Relaxed structures from a DFT study of B on Si's site at the Si core of the basal 30° Shockley partial in SiC (P63mc)

They can include metastable forms and reference structures, such as a clean host or a free molecule. Learned potentials proposed many of the starting structures, and made any amorphous part.

The defect in the dipole's cell (BC448Si447, charge -1), relaxed in r2SCAN:
896
Lattice="19.1785 -20.1684 -0.681 18.2296 20.1684 0.7312 0 0 12.3107" pbc="T T T"
Si 11.868 0.265 0.047
Si 20.818 -2.204 0.133
C 15.396 -0.331 0.087
C 17.271 -17.955 0.191
Si 20.835 -17.325 0.195
C 20.888 -15.438 0.249
C 20.896 -5.356 0.242
Si 19.106 -4.734 0.229
C 19.052 -2.836 0.159
C 24.431 -2.802 0.185
Si 15.493 -2.221 0.194
Si 26.207 -2.139 0.197
C 15.554 -15.433 0.286
Si 19.115 -14.805 0.26
C 19.142 -12.912 0.291
C 24.496 -12.926 0.314
Si 15.592 -12.289 0.325
Si 20.927 -12.292 0.292
C 15.595 -10.405 0.325
C 20.932 -10.4 0.303
Si 17.375 -9.776 0.302
Si 22.712 -9.767 0.324
C 17.364 -7.881 0.285
C 22.706 -7.863 0.317
Si 15.586 -7.265 0.299
Si 20.917 -7.251 0.284
C 15.563 -5.377 0.272
Si 13.784 -4.758 0.312
Si 24.471 -4.7 0.278
C 13.743 -2.864 0.276
Si 10.25 -2.318 0.338
C 13.809 -12.903 0.365
C 10.259 -10.391 0.428
C 26.285 -10.404 0.384
Si 12.042 -9.776 0.376
C 12.035 -7.893 0.357
Si 10.256 -7.286 0.418
Si 26.281 -7.215 0.392
C 10.25 -5.414 0.422
C 26.279 -5.301 0.359
Si 28.065 -9.77 0.451
C 28.065 -7.857 0.477
Si 8.48 -4.784 0.496
Si 29.893 -4.7 0.543
C 8.486 -2.906 0.536
C 31.672 -5.351 0.596
C 29.939 -2.801 0.603
Si 8.666 0.25 0.592
C 3.219 -2.843 0.666
Si 4.998 -2.218 0.65
Si 31.753 -2.19 0.689
C 5.073 -0.326 0.749
C 31.881 -0.296 0.836
Si 3.324 0.317 0.777
Si 35.422 0.326 0.837
Si 30.143 0.345 0.91
C 3.425 2.204 0.873
Si 7.047 2.79 0.938
C 8.846 2.115 0.989
C 30.203 2.243 1.025
Si 33.743 2.848 0.961
C 7.087 4.685 0.996
Si 5.296 5.34 0.964
Si 7.103 7.859 1.04
Si 28.482 2.972 1.142
Si 10.693 5.297 1.122
Si 32.022 5.376 1.07
C 10.685 7.212 1.124
C 28.492 4.828 1.164
Si 26.713 5.421 1.241
C 26.711 7.298 1.232
Si 12.467 7.852 1.206
Si 28.493 7.904 1.173
C 12.462 9.753 1.216
Si 24.928 10.4 1.228
C 24.929 12.281 1.223
Si 12.47 12.923 1.248
C 24.998 2.252 1.316
C 12.496 4.684 1.259
C 23.183 4.753 1.322
Si 16.076 5.349 1.328
Si 21.405 5.373 1.343
C 16.052 7.246 1.284
C 21.384 7.265 1.31
Si 17.827 7.876 1.304
Si 23.155 7.897 1.285
C 17.818 9.766 1.292
C 23.15 9.777 1.266
Si 14.246 10.39 1.262
Si 19.596 10.4 1.292
C 14.252 12.291 1.282
C 19.603 12.294 1.299
Si 17.827 12.917 1.308
Si 23.159 12.91 1.27
C 17.852 14.806 1.339
C 23.174 14.793 1.301
Si 16.08 15.441 1.338
Si 21.41 15.434 1.337
Si 25.073 0.351 1.437
C 14.341 2.189 1.423
C 19.706 2.215 1.428
Si 12.523 2.786 1.354
Si 17.918 2.836 1.427
Si 23.224 2.864 1.372
C 17.865 4.726 1.359
C 16.132 17.335 1.4
Si 17.923 17.968 1.417
C 23.342 -0.299 1.527
Si 19.807 0.318 1.535
C 18.003 19.862 1.495
C 18.06 -0.323 1.575
Si 14.453 0.297 1.601
C 19.933 -17.955 1.722
Si 18.169 -17.323 1.74
C 16.394 -2.848 1.732
C 21.729 -2.825 1.695
Si 18.151 -2.214 1.686
Si 23.5 -2.185 1.69
C 12.663 -0.352 1.695
C 18.217 -15.437 1.794
Si 16.451 -14.803 1.825
Si 21.789 -14.808 1.804
C 21.814 -12.914 1.843
Si 18.26 -12.291 1.84
C 18.262 -10.403 1.84
Si 20.043 -9.776 1.844
C 14.697 -7.883 1.847
C 20.031 -7.876 1.825
Si 18.251 -7.259 1.818
C 18.226 -5.367 1.781
C 23.581 -5.337 1.819
Si 16.444 -4.743 1.793
Si 21.78 -4.724 1.777
C 27.206 -2.722 1.816
Si 12.829 -2.235 1.808
C 16.475 -12.912 1.855
Si 12.932 -12.276 1.916
Si 23.598 -12.296 1.856
C 12.931 -10.398 1.907
C 23.608 -10.397 1.869
Si 14.709 -9.775 1.869
Si 25.388 -9.764 1.915
C 25.386 -7.849 1.92
Si 12.917 -7.269 1.884
Si 23.594 -7.236 1.862
C 12.896 -5.381 1.867
Si 11.116 -4.759 1.944
Si 27.188 -4.657 1.904
Si 9.367 -9.775 1.975
C 9.363 -7.899 1.962
Si 7.591 -7.275 2.022
Si 28.962 -7.226 2.034
C 7.598 -5.4 2.045
C 11.068 -2.832 1.951
C 28.974 -5.319 2.051
Si 5.839 -4.748 2.105
Si 7.665 -2.257 2.118
Si 29.05 -2.16 2.144
Si 32.58 -4.721 2.159
C 5.876 -2.855 2.164
C 32.632 -2.824 2.227
Si 2.347 -2.204 2.216
C 7.826 -0.366 2.196
Si 34.432 -2.198 2.266
C 2.419 -0.311 2.294
Si 0.668 0.326 2.317
Si 6.024 0.291 2.278
Si 27.635 0.55 2.347
C 34.522 -0.304 2.365
Si 32.764 0.332 2.402
C 6.124 2.176 2.445
Si 4.341 2.825 2.431
C 29.274 -0.293 2.455
C 32.847 2.221 2.496
C 4.392 4.714 2.489
Si 9.778 2.728 2.62
Si 31.095 2.863 2.567
C 9.788 4.646 2.626
C 31.128 4.751 2.615
Si 7.994 5.311 2.561
C 8 7.222 2.587
C 27.62 2.369 2.705
Si 29.374 5.419 2.695
C 29.381 7.296 2.705
Si 9.784 7.848 2.654
C 9.784 9.754 2.68
Si 11.565 10.391 2.746
Si 25.853 2.918 2.825
C 25.828 4.791 2.798
Si 13.393 5.329 2.8
Si 24.056 5.397 2.845
C 13.373 7.231 2.76
C 24.044 7.283 2.821
Si 15.152 7.866 2.811
Si 20.494 7.885 2.846
Si 25.82 7.904 2.777
C 15.143 9.759 2.807
C 20.486 9.771 2.83
C 25.817 9.778 2.759
Si 16.924 10.395 2.829
Si 22.263 10.404 2.81
C 11.568 12.3 2.772
C 16.931 12.292 2.842
C 22.268 12.292 2.811
Si 15.151 12.916 2.83
Si 20.495 12.917 2.839
C 11.606 2.135 2.896
C 22.356 2.229 2.931
C 15.191 4.713 2.868
C 20.527 4.736 2.894
Si 18.745 5.361 2.89
C 18.721 7.256 2.85
C 15.178 14.808 2.862
C 20.516 14.803 2.87
Si 18.749 15.439 2.888
C 18.795 17.331 2.945
C 26.054 -0.248 2.99
Si 22.446 0.333 3.047
C 17.038 2.205 2.976
Si 15.239 2.823 2.95
Si 20.577 2.847 2.953
C 15.404 -0.336 3.132
C 20.699 -0.313 3.093
Si 17.151 0.308 3.089
C 19.051 -2.837 3.24
Si 20.815 -2.203 3.214
C 17.272 -17.953 3.27
Si 20.837 -17.32 3.276
C 20.89 -15.433 3.334
Si 19.117 -14.8 3.341
C 15.565 -5.378 3.346
C 20.895 -5.36 3.323
Si 19.106 -4.735 3.309
C 13.744 -2.868 3.333
C 24.447 -2.79 3.262
Si 15.493 -2.225 3.259
Si 26.235 -2.12 3.281
Si 11.791 0.255 3.295
C 15.557 -15.432 3.365
C 13.815 -12.903 3.444
C 19.142 -12.911 3.369
C 24.481 -12.922 3.403
Si 15.602 -12.29 3.409
Si 20.93 -12.293 3.418
Si 26.272 -12.309 3.443
C 15.597 -10.405 3.401
C 20.932 -10.4 3.382
Si 17.379 -9.779 3.384
Si 22.71 -9.772 3.406
C 12.035 -7.893 3.434
C 17.365 -7.882 3.361
C 22.705 -7.867 3.395
Si 15.588 -7.266 3.377
Si 20.917 -7.258 3.368
C 26.281 -5.301 3.435
Si 13.786 -4.76 3.385
Si 24.476 -4.695 3.357
C 10.258 -10.389 3.506
C 26.284 -10.404 3.463
Si 12.041 -9.776 3.452
Si 28.064 -9.771 3.529
Si 10.255 -7.287 3.486
Si 26.28 -7.215 3.47
C 10.249 -5.416 3.492
C 28.065 -7.857 3.554
Si 8.477 -4.79 3.585
Si 29.892 -4.701 3.626
C 8.474 -2.917 3.647
Si 10.229 -2.316 3.598
C 31.671 -5.35 3.675
C 3.22 -2.843 3.737
C 29.935 -2.803 3.693
Si 4.999 -2.218 3.72
Si 31.748 -2.186 3.774
C 5.082 -0.324 3.792
Si 3.328 0.319 3.835
Si 8.592 0.265 3.842
C 31.86 -0.292 3.933
Si 35.425 0.327 3.916
C 3.427 2.205 3.949
Si 30.103 0.353 4.005
Si 7.031 2.807 4.024
Si 33.744 2.85 4.04
Si 5.288 5.349 4.048
C 8.81 2.14 4.086
C 30.206 2.241 4.11
C 7.077 4.697 4.076
Si 32.025 5.376 4.148
C 10.217 -0.506 4.16
Si 28.476 2.928 4.229
C 28.488 4.803 4.245
Si 10.696 5.297 4.197
C 10.688 7.211 4.2
C 12.502 4.688 4.33
Si 26.715 5.415 4.319
C 26.711 7.295 4.31
Si 12.469 7.852 4.283
Si 28.491 7.907 4.251
C 12.463 9.753 4.294
C 23.15 9.777 4.343
Si 14.246 10.39 4.339
Si 24.928 10.401 4.305
C 24.93 12.282 4.3
Si 12.47 12.922 4.326
Si 23.159 12.911 4.345
C 24.998 2.261 4.39
Si 12.536 2.796 4.426
Si 23.224 2.865 4.447
C 17.864 4.725 4.437
C 23.182 4.754 4.399
Si 16.075 5.348 4.406
Si 21.405 5.373 4.42
C 16.051 7.245 4.362
C 21.384 7.266 4.387
Si 17.827 7.876 4.382
Si 23.155 7.898 4.362
C 17.817 9.766 4.37
Si 19.596 10.4 4.37
C 14.252 12.291 4.359
C 19.603 12.293 4.378
Si 17.827 12.917 4.386
C 17.852 14.806 4.417
C 23.174 14.793 4.374
Si 16.081 15.44 4.416
Si 21.41 15.434 4.412
Si 25.113 0.368 4.498
C 14.357 2.19 4.495
C 19.704 2.214 4.507
Si 17.915 2.834 4.506
C 16.133 17.334 4.477
Si 17.922 17.968 4.495
C 23.363 -0.29 4.587
Si 19.797 0.317 4.615
C 18.003 19.861 4.574
C 18.042 -0.322 4.656
Si 14.537 0.296 4.663
C 19.934 -17.959 4.798
Si 18.173 -17.317 4.82
C 16.384 -2.845 4.811
C 21.734 -2.823 4.77
Si 18.145 -2.213 4.765
Si 23.505 -2.177 4.762
C 12.848 -0.367 4.751
C 18.224 -15.431 4.877
Si 16.459 -14.8 4.905
Si 21.774 -14.766 4.902
C 16.491 -12.91 4.94
Si 18.298 -12.293 4.941
C 18.263 -10.403 4.918
C 23.607 -10.397 4.948
Si 14.714 -9.78 4.945
Si 20.056 -9.807 4.944
C 14.707 -7.895 4.925
C 20.034 -7.889 4.908
Si 18.254 -7.266 4.896
Si 23.591 -7.243 4.941
C 12.929 -5.42 4.945
C 18.225 -5.37 4.859
C 23.581 -5.34 4.895
Si 16.44 -4.743 4.871
Si 21.783 -4.723 4.853
C 27.197 -2.732 4.897
Si 12.875 -2.262 4.882
C 21.759 -12.872 5.007
Si 12.932 -12.275 4.992
Si 23.556 -12.297 4.951
C 12.931 -10.397 4.984
Si 25.382 -9.766 4.994
C 9.366 -7.891 5.041
C 25.386 -7.85 4.998
Si 12.934 -7.288 4.961
Si 11.156 -4.838 5.018
Si 27.186 -4.66 4.982
C 11.168 -3.008 5.021
Si 9.368 -9.771 5.053
Si 7.59 -7.277 5.101
Si 28.961 -7.227 5.112
C 7.59 -5.405 5.126
C 28.972 -5.322 5.13
Si 5.829 -4.754 5.184
Si 32.582 -4.723 5.236
C 5.843 -2.868 5.243
Si 7.601 -2.248 5.199
Si 29.021 -2.148 5.223
C 32.637 -2.827 5.303
Si 2.354 -2.204 5.293
Si 34.434 -2.198 5.343
C 7.613 -0.356 5.296
C 2.438 -0.311 5.37
C 34.528 -0.304 5.44
Si 0.675 0.324 5.393
Si 5.926 0.309 5.369
C 29.162 -0.262 5.515
Si 32.775 0.333 5.471
C 6.097 2.193 5.525
Si 4.326 2.845 5.512
C 32.85 2.222 5.573
Si 31.099 2.865 5.64
C 4.379 4.73 5.569
Si 7.997 5.312 5.637
Si 9.797 2.742 5.687
C 9.795 4.653 5.702
C 31.129 4.752 5.692
C 8.004 7.222 5.663
Si 9.786 7.848 5.731
C 27.591 2.373 5.779
Si 29.376 5.421 5.764
C 13.372 7.229 5.839
C 29.381 7.297 5.778
C 9.785 9.754 5.757
C 25.817 9.78 5.836
Si 11.565 10.391 5.823
C 11.568 12.3 5.85
C 10.244 -0.515 5.901
Si 25.838 2.928 5.9
C 15.189 4.712 5.948
C 25.823 4.798 5.878
Si 13.391 5.325 5.881
Si 24.052 5.401 5.923
C 18.721 7.256 5.928
C 24.043 7.285 5.899
Si 15.151 7.865 5.889
Si 20.494 7.885 5.924
Si 25.82 7.905 5.854
C 15.142 9.759 5.884
C 20.486 9.771 5.907
Si 16.924 10.395 5.906
Si 22.263 10.404 5.887
C 16.931 12.291 5.92
C 22.269 12.293 5.889
Si 15.151 12.916 5.908
Si 20.496 12.917 5.917
C 15.178 14.807 5.939
C 20.518 14.804 5.948
C 25.947 -0.286 6.047
C 11.637 2.154 5.956
C 22.36 2.229 6.008
Si 15.235 2.822 6.031
Si 20.579 2.846 6.03
C 20.529 4.736 5.971
Si 18.746 5.361 5.967
Si 18.75 15.439 5.965
C 18.798 17.333 6.023
Si 22.457 0.333 6.114
Si 27.59 0.553 6.141
C 17.035 2.205 6.057
C 15.396 -0.332 6.243
C 20.707 -0.313 6.166
Si 11.868 0.265 6.202
Si 17.146 0.309 6.187
C 17.272 -17.954 6.347
C 19.052 -2.837 6.314
C 24.431 -2.802 6.34
Si 15.493 -2.222 6.349
Si 20.818 -2.204 6.289
Si 20.835 -17.324 6.351
C 20.887 -15.453 6.405
C 15.556 -15.434 6.441
Si 19.143 -14.764 6.416
C 19.256 -12.874 6.446
B 20.928 -12.28 6.447
C 17.363 -7.883 6.44
Si 20.919 -7.256 6.439
C 15.564 -5.378 6.427
C 20.897 -5.358 6.397
Si 19.107 -4.736 6.385
Si 24.47 -4.702 6.433
C 13.743 -2.864 6.431
Si 26.207 -2.14 6.352
C 13.812 -12.903 6.52
C 24.499 -12.924 6.469
Si 15.599 -12.29 6.48
Si 26.277 -12.309 6.515
C 20.933 -10.51 6.458
C 15.596 -10.404 6.481
C 26.286 -10.404 6.539
Si 12.041 -9.775 6.531
Si 17.379 -9.78 6.457
Si 22.679 -9.802 6.478
C 12.035 -7.893 6.512
C 22.699 -7.878 6.473
Si 15.588 -7.265 6.454
Si 26.28 -7.216 6.547
C 26.279 -5.301 6.514
Si 13.785 -4.758 6.467
Si 10.25 -2.318 6.493
C 10.259 -10.391 6.583
Si 28.064 -9.77 6.606
C 28.065 -7.857 6.632
Si 10.255 -7.286 6.573
C 10.25 -5.413 6.577
Si 8.48 -4.784 6.651
Si 29.893 -4.7 6.699
C 8.486 -2.905 6.691
Si 8.665 0.25 6.748
C 31.672 -5.35 6.752
C 3.219 -2.843 6.821
C 29.939 -2.802 6.759
Si 4.998 -2.218 6.806
Si 31.753 -2.191 6.845
C 5.073 -0.326 6.904
Si 3.324 0.319 6.933
C 31.88 -0.296 6.992
Si 35.423 0.327 6.993
C 3.424 2.204 7.029
Si 30.143 0.345 7.065
C 8.846 2.116 7.145
Si 7.045 2.793 7.093
Si 33.743 2.849 7.117
Si 5.295 5.347 7.12
C 30.203 2.243 7.181
C 7.087 4.687 7.151
Si 32.024 5.376 7.225
Si 28.482 2.972 7.298
C 28.492 4.828 7.319
Si 10.694 5.297 7.278
C 10.687 7.211 7.279
Si 28.492 7.904 7.328
C 12.496 4.683 7.414
Si 26.712 5.421 7.396
C 16.052 7.246 7.439
C 26.71 7.298 7.387
Si 12.468 7.852 7.361
Si 23.155 7.897 7.44
C 12.463 9.753 7.371
C 17.818 9.766 7.448
C 23.15 9.777 7.421
Si 14.246 10.39 7.417
Si 19.596 10.4 7.448
Si 24.928 10.4 7.383
C 14.252 12.291 7.437
C 24.929 12.281 7.379
Si 12.47 12.923 7.403
Si 23.159 12.91 7.425
C 24.998 2.252 7.471
Si 12.523 2.785 7.509
Si 23.224 2.864 7.527
C 17.865 4.726 7.514
C 23.183 4.753 7.478
Si 16.076 5.349 7.483
Si 21.405 5.373 7.498
C 21.384 7.265 7.465
Si 17.827 7.876 7.46
C 19.603 12.293 7.455
Si 17.827 12.917 7.463
C 17.852 14.806 7.494
C 23.174 14.793 7.456
Si 16.08 15.44 7.494
Si 21.41 15.434 7.492
Si 25.073 0.351 7.593
C 14.341 2.189 7.578
C 19.706 2.215 7.584
Si 17.918 2.836 7.582
C 16.132 17.335 7.555
Si 17.922 17.968 7.572
C 18.06 -0.323 7.73
C 23.342 -0.298 7.682
Si 19.807 0.318 7.69
C 18.003 19.861 7.65
Si 18.152 -2.214 7.841
Si 23.5 -2.185 7.844
C 12.664 -0.353 7.85
Si 14.453 0.297 7.756
C 19.932 -17.958 7.875
Si 18.172 -17.316 7.891
C 18.223 -15.43 7.943
Si 21.776 -14.77 7.928
C 21.76 -12.875 7.884
C 18.228 -5.371 7.935
Si 16.445 -4.745 7.948
Si 21.781 -4.725 7.93
C 16.395 -2.849 7.888
C 21.729 -2.826 7.85
Si 16.458 -14.8 7.976
C 16.491 -12.911 8.003
Si 18.298 -12.293 7.961
Si 23.556 -12.297 7.983
C 18.264 -10.404 7.994
C 23.607 -10.398 8.023
Si 14.709 -9.774 8.021
Si 20.057 -9.807 7.966
C 14.696 -7.882 8.002
C 20.035 -7.89 7.974
Si 12.917 -7.268 8.039
Si 18.256 -7.266 7.97
Si 23.591 -7.243 8.012
C 12.896 -5.381 8.023
C 23.58 -5.34 7.973
C 27.206 -2.722 7.971
Si 12.83 -2.235 7.963
Si 12.931 -12.276 8.069
C 12.93 -10.398 8.062
Si 9.367 -9.774 8.13
Si 25.382 -9.766 8.066
C 9.363 -7.898 8.118
C 25.386 -7.851 8.075
Si 11.116 -4.759 8.099
Si 27.188 -4.657 8.059
C 11.068 -2.832 8.106
Si 7.591 -7.275 8.178
Si 28.962 -7.226 8.189
C 7.598 -5.4 8.201
C 28.974 -5.319 8.206
Si 5.839 -4.748 8.261
Si 32.58 -4.722 8.315
C 5.876 -2.855 8.319
Si 7.665 -2.256 8.273
Si 29.05 -2.16 8.299
C 32.632 -2.824 8.383
Si 2.347 -2.204 8.371
Si 34.432 -2.198 8.421
C 7.825 -0.365 8.351
C 2.419 -0.312 8.449
Si 6.022 0.293 8.433
C 34.522 -0.304 8.52
Si 0.667 0.325 8.472
Si 27.635 0.55 8.504
C 29.274 -0.293 8.61
Si 32.764 0.332 8.557
C 6.122 2.179 8.6
Si 4.337 2.833 8.583
C 4.385 4.723 8.64
C 32.846 2.221 8.651
Si 31.095 2.863 8.721
Si 7.995 5.311 8.714
C 8.004 7.222 8.739
Si 9.778 2.728 8.775
C 9.789 4.646 8.781
C 31.127 4.751 8.77
Si 29.374 5.419 8.85
Si 9.786 7.849 8.808
C 9.785 9.754 8.835
C 27.62 2.369 8.861
C 13.374 7.231 8.916
C 29.38 7.296 8.859
Si 25.82 7.904 8.933
C 25.816 9.778 8.914
Si 11.565 10.391 8.901
C 11.568 12.3 8.927
Si 25.853 2.918 8.981
C 15.191 4.713 9.023
C 20.527 4.736 9.049
C 25.828 4.791 8.954
Si 13.393 5.329 8.955
Si 18.745 5.361 9.045
Si 24.055 5.397 9
C 18.721 7.256 9.006
C 24.044 7.283 8.976
Si 15.152 7.866 8.966
Si 20.494 7.885 9.002
C 15.143 9.759 8.962
C 20.486 9.771 8.985
Si 16.924 10.395 8.984
Si 22.263 10.404 8.965
C 16.931 12.292 8.998
C 22.268 12.292 8.967
Si 15.151 12.916 8.986
Si 20.495 12.917 8.994
C 15.178 14.808 9.017
C 20.516 14.803 9.025
Si 18.749 15.438 9.043
C 26.054 -0.248 9.146
C 11.607 2.135 9.052
C 17.038 2.205 9.131
C 22.356 2.229 9.086
Si 15.239 2.823 9.105
Si 20.577 2.847 9.108
C 18.795 17.331 9.101
C 20.699 -0.313 9.248
Si 17.151 0.308 9.244
Si 22.446 0.333 9.202
C 15.405 -0.336 9.287
C 17.272 -17.952 9.422
Si 20.837 -17.319 9.422
C 19.05 -2.837 9.395
C 24.447 -2.79 9.416
Si 15.493 -2.225 9.414
Si 20.815 -2.203 9.368
Si 26.235 -2.12 9.435
C 15.557 -15.432 9.516
C 20.89 -15.432 9.474
Si 19.117 -14.8 9.489
C 19.142 -12.911 9.523
C 24.481 -12.922 9.536
Si 15.602 -12.29 9.549
Si 20.93 -12.293 9.475
C 20.932 -10.4 9.533
Si 17.379 -9.779 9.529
C 17.365 -7.883 9.515
Si 15.588 -7.266 9.531
Si 20.917 -7.259 9.512
C 15.565 -5.378 9.502
C 20.895 -5.36 9.475
Si 13.786 -4.76 9.539
Si 19.106 -4.736 9.463
Si 24.476 -4.696 9.509
C 13.744 -2.868 9.488
Si 11.792 0.255 9.451
C 13.814 -12.903 9.595
Si 26.272 -12.309 9.586
C 15.597 -10.405 9.554
C 26.284 -10.404 9.616
Si 12.041 -9.776 9.607
Si 22.71 -9.772 9.551
C 12.035 -7.893 9.589
C 22.705 -7.867 9.551
Si 10.255 -7.287 9.641
Si 26.28 -7.216 9.622
C 10.249 -5.416 9.647
C 26.281 -5.301 9.589
C 10.258 -10.389 9.661
Si 28.064 -9.771 9.683
C 28.065 -7.857 9.709
Si 8.477 -4.79 9.74
C 31.671 -5.351 9.83
Si 29.891 -4.701 9.781
C 8.474 -2.917 9.802
C 29.935 -2.804 9.849
Si 10.229 -2.316 9.753
C 3.22 -2.843 9.893
Si 4.999 -2.217 9.875
Si 31.748 -2.186 9.929
C 5.082 -0.324 9.948
Si 3.328 0.319 9.989
Si 8.592 0.265 9.997
C 31.86 -0.293 10.088
Si 35.425 0.328 10.07
C 3.427 2.206 10.103
Si 30.103 0.353 10.16
C 8.81 2.14 10.241
Si 7.032 2.807 10.178
Si 33.744 2.851 10.193
C 7.077 4.697 10.23
Si 5.288 5.349 10.192
C 10.218 -0.506 10.315
C 30.206 2.241 10.265
Si 32.025 5.376 10.301
Si 28.476 2.928 10.384
C 28.488 4.803 10.4
Si 10.696 5.297 10.352
C 10.688 7.211 10.355
Si 12.469 7.852 10.439
Si 28.491 7.907 10.406
C 12.463 9.753 10.449
C 24.998 2.261 10.545
C 12.502 4.688 10.485
Si 26.715 5.415 10.474
C 16.051 7.245 10.517
C 21.384 7.266 10.542
C 26.711 7.295 10.465
Si 17.827 7.876 10.538
Si 23.155 7.898 10.517
C 17.817 9.766 10.525
C 23.15 9.777 10.499
Si 14.246 10.39 10.495
Si 19.596 10.4 10.526
Si 24.928 10.401 10.46
C 14.252 12.291 10.515
C 19.603 12.293 10.533
C 24.93 12.282 10.455
Si 12.47 12.922 10.481
Si 17.827 12.917 10.542
Si 23.159 12.911 10.501
C 23.174 14.793 10.529
C 14.358 2.19 10.65
Si 12.536 2.796 10.581
Si 23.225 2.865 10.602
C 17.864 4.725 10.592
C 23.182 4.754 10.555
Si 16.075 5.348 10.561
Si 21.405 5.373 10.575
C 17.852 14.806 10.573
Si 16.081 15.44 10.572
Si 21.41 15.434 10.567
C 16.133 17.334 10.632
Si 17.922 17.968 10.65
C 23.363 -0.29 10.742
Si 25.113 0.368 10.653
C 19.704 2.214 10.662
Si 17.915 2.834 10.661
C 18.003 19.861 10.729
C 18.042 -0.322 10.811
Si 14.537 0.296 10.818
Si 19.797 0.317 10.77
C 21.733 -2.823 10.925
Si 18.144 -2.213 10.92
Si 23.505 -2.178 10.916
C 12.848 -0.367 10.906
C 19.935 -17.955 10.951
Si 18.17 -17.324 10.971
C 18.218 -15.437 11.026
Si 21.786 -14.805 11.024
C 21.813 -12.911 11.048
Si 18.249 -7.259 11.049
C 18.223 -5.367 11.014
C 23.582 -5.337 11.049
Si 16.439 -4.741 11.026
Si 21.782 -4.723 11.006
C 16.384 -2.844 10.967
Si 12.875 -2.262 11.037
Si 16.451 -14.803 11.056
C 16.474 -12.911 11.087
Si 12.932 -12.275 11.145
Si 18.26 -12.291 11.062
Si 23.598 -12.296 11.078
C 12.932 -10.397 11.139
C 18.261 -10.403 11.073
C 23.608 -10.397 11.102
Si 14.714 -9.78 11.099
Si 20.042 -9.776 11.066
Si 25.388 -9.763 11.145
C 14.708 -7.895 11.08
C 20.03 -7.876 11.057
Si 12.934 -7.288 11.116
Si 23.594 -7.236 11.091
C 12.929 -5.42 11.1
Si 27.186 -4.66 11.137
C 27.197 -2.732 11.052
Si 9.369 -9.771 11.209
C 9.366 -7.891 11.196
C 25.387 -7.849 11.153
Si 11.156 -4.838 11.173
C 11.168 -3.009 11.176
Si 7.59 -7.277 11.257
Si 28.961 -7.227 11.266
C 7.59 -5.405 11.281
C 28.972 -5.322 11.285
Si 5.829 -4.754 11.339
Si 32.582 -4.723 11.392
C 5.843 -2.868 11.398
Si 2.354 -2.204 11.448
Si 7.602 -2.249 11.355
Si 29.021 -2.148 11.378
C 32.637 -2.827 11.458
Si 34.434 -2.198 11.498
C 7.614 -0.357 11.451
C 2.438 -0.311 11.525
Si 0.676 0.325 11.548
Si 5.928 0.307 11.524
C 34.528 -0.304 11.595
Si 32.775 0.334 11.626
C 29.161 -0.262 11.671
C 6.1 2.19 11.68
C 32.85 2.222 11.728
Si 4.33 2.837 11.664
C 4.386 4.721 11.72
Si 9.797 2.741 11.842
Si 31.099 2.865 11.795
C 31.129 4.753 11.846
Si 7.995 5.312 11.79
C 8 7.222 11.815
C 27.591 2.373 11.934
C 9.794 4.653 11.857
Si 29.376 5.422 11.919
C 29.381 7.297 11.933
Si 9.784 7.848 11.884
C 9.784 9.754 11.912
C 25.823 4.798 12.033
Si 13.391 5.325 12.036
C 13.372 7.229 11.995
Si 15.151 7.865 12.044
Si 25.82 7.905 12.01
C 15.142 9.759 12.04
C 25.818 9.78 11.992
Si 11.565 10.391 11.978
Si 22.263 10.404 12.043
C 11.568 12.299 12.005
C 22.269 12.293 12.044
C 10.244 -0.515 12.056
C 11.637 2.154 12.111
Si 25.838 2.928 12.055
C 15.189 4.712 12.104
C 20.529 4.736 12.126
Si 18.746 5.36 12.123
Si 24.052 5.401 12.078
C 18.721 7.256 12.083
C 24.043 7.285 12.054
Si 20.494 7.885 12.079
C 20.486 9.771 12.063
Si 16.924 10.395 12.062
C 16.931 12.291 12.075
Si 15.151 12.916 12.063
Si 20.496 12.917 12.072
C 15.178 14.807 12.095
C 20.518 14.804 12.103
Si 18.75 15.439 12.121
C 25.947 -0.285 12.202
C 17.035 2.205 12.213
C 22.36 2.229 12.163
Si 15.235 2.822 12.186
Si 20.579 2.846 12.185
C 18.798 17.333 12.178
C 20.708 -0.313 12.321
Si 17.146 0.309 12.342
Si 22.457 0.333 12.269
Si 27.59 0.553 12.298
